Relaxed structures: Pmn21 Cu2ZnSiS4(010) on P63/mmc GaS(0001)

1 cell of Cu2ZnSiS4(010) on 4 of GaS(0001), with [001] along [1-100]; the film is strained by +1.6% and −1.7% in the plane and +0.3% along its normal. The learned potential PET-MAD placed the film on the substrate, for up to three pairs of terminations. DFT then relaxed up to 6 Å on each side of the interface, with the rest of the substrate held and the rest of the film rigid, and the same atoms of each slab alone.

The interface (12 Cu, 24 Ga, 48 S, 6 Si and 6 Zn atoms), relaxed in r2SCAN+rVV10:
96
Lattice="0 6.198 0 -7.1568 0 0 0 0 53.76" pbc="T T F"
S -3.578 2.069 7.016
S 0 2.069 7.016
S -5.368 5.168 7.016
S -1.789 5.168 7.016
Ga -5.368 1.036 8.097
Ga -1.789 1.036 8.097
Ga -3.579 4.135 8.097
Ga 0 4.135 8.097
Ga -5.366 1.032 10.542
Ga -1.787 1.032 10.542
Ga -7.155 4.131 10.542
Ga -3.576 4.131 10.542
S -3.578 2.066 11.618
S 0 2.066 11.618
S -5.368 5.165 11.618
S -1.789 5.165 11.618
S -5.368 1.033 14.77
S -1.789 1.033 14.77
S -3.578 4.132 14.77
S 0 4.132 14.77
Ga -3.578 2.066 15.843
Ga 0 2.066 15.843
Ga -5.368 5.165 15.843
Ga -1.789 5.165 15.843
Ga -3.578 2.066 18.28
Ga 0 2.066 18.28
Ga -5.368 5.165 18.28
Ga -1.789 5.165 18.28
S -5.368 1.033 19.354
S -1.789 1.033 19.354
S -3.578 4.132 19.354
S 0 4.132 19.354
S -3.578 2.066 22.505
S 0 2.066 22.505
S -5.368 5.165 22.505
S -1.789 5.165 22.505
Ga -5.365 1.023 23.561
Ga -1.792 1.023 23.561
Ga -3.578 4.144 23.592
Ga 0 4.147 23.596
Ga -5.357 1.027 25.975
Ga -1.797 1.028 25.975
Ga -3.578 4.149 26.051
Ga 0.001 4.152 26.061
S -7.155 2.037 26.997
S -3.576 2.049 27.032
S -5.36 5.195 27.176
S -1.796 5.195 27.176
Cu -5.38 5.006 29.634
Cu -1.773 5.008 29.62
S -5.43 2.757 29.65
S -1.719 2.758 29.651
S -7.155 6.096 30.533
Si -7.154 2.072 30.675
Zn -3.574 2.027 30.823
S -3.574 5.87 30.752
Zn -7.154 5.097 32.646
S -7.153 2.753 32.697
Si -3.574 5.121 32.783
S -3.573 2.984 32.919
Cu -5.374 1.933 33.835
Cu -1.771 1.935 33.842
S -5.285 5.872 33.843
S -1.865 5.873 33.845
S -5.441 2.787 35.959
S -1.697 2.791 35.964
Cu -5.346 5.062 36.009
Cu -1.814 5.067 36.015
Si -7.147 2.04 37.024
S -7.153 6.092 36.967
Zn -3.574 2.044 37.158
S -3.581 5.886 37.208
S -0.005 2.787 39.026
Zn -7.153 5.142 39.082
Si -3.569 5.141 39.21
S -3.576 2.995 39.271
Cu -5.396 1.966 40.218
Cu -1.77 1.965 40.228
S -5.274 5.888 40.273
S -1.863 5.888 40.275
S -5.43 2.795 42.354
S -1.72 2.794 42.357
Cu -5.324 5.067 42.419
Cu -1.814 5.065 42.421
S -7.15 6.095 43.346
Si -7.152 2.043 43.385
Zn -3.576 2.033 43.591
S -3.571 5.877 43.628
S 0 2.824 45.374
Zn -7.151 5.221 45.506
S -3.579 3.007 45.735
Si -3.574 5.175 45.669
Cu -5.363 1.715 46.07
Cu -1.797 1.713 46.065
S -5.282 5.837 46.756
S -1.866 5.835 46.757

The strained slab of Pmn21 Cu2ZnSiS4(010) alone (12 Cu, 24 S, 6 Si and 6 Zn atoms), relaxed in r2SCAN+rVV10:
48
Lattice="0 6.198 0 -7.1568 0 0 0 0 30.72" pbc="T T F"
S -5.435 2.737 6.725
S -1.707 2.737 6.725
Cu -5.372 4.832 7.376
Cu -1.773 4.832 7.375
S -7.151 6.102 7.746
Si -7.15 2.081 7.811
Zn -3.571 2.103 7.968
S -3.572 5.917 8.087
S -7.149 2.763 9.853
Zn -7.151 5.112 9.884
S -3.569 2.993 10.121
Si -3.571 5.141 10.087
Cu -5.384 1.958 11.055
Cu -1.755 1.96 11.061
S -5.298 5.887 11.116
S -1.845 5.888 11.118
S -5.438 2.784 13.201
S -1.694 2.788 13.206
Cu -5.343 5.059 13.251
Cu -1.811 5.064 13.257
S -7.15 6.09 14.209
Si -7.144 2.037 14.267
Zn -3.572 2.041 14.4
S -3.579 5.883 14.45
S -0.002 2.784 16.269
Zn -7.15 5.139 16.324
S -3.573 2.993 16.513
Si -3.567 5.139 16.453
Cu -5.393 1.963 17.461
Cu -1.767 1.963 17.471
S -5.272 5.886 17.515
S -1.861 5.885 17.518
S -5.428 2.793 19.596
S -1.718 2.792 19.599
Cu -5.321 5.065 19.661
Cu -1.812 5.062 19.663
Si -7.149 2.04 20.627
S -7.147 6.093 20.588
Zn -3.573 2.03 20.833
S -3.569 5.874 20.87
S -7.154 2.822 22.616
Zn -7.148 5.219 22.748
Si -3.571 5.172 22.911
S -3.576 3.004 22.977
Cu -5.36 1.713 23.312
Cu -1.794 1.711 23.308
S -5.279 5.835 23.998
S -1.863 5.833 23.999
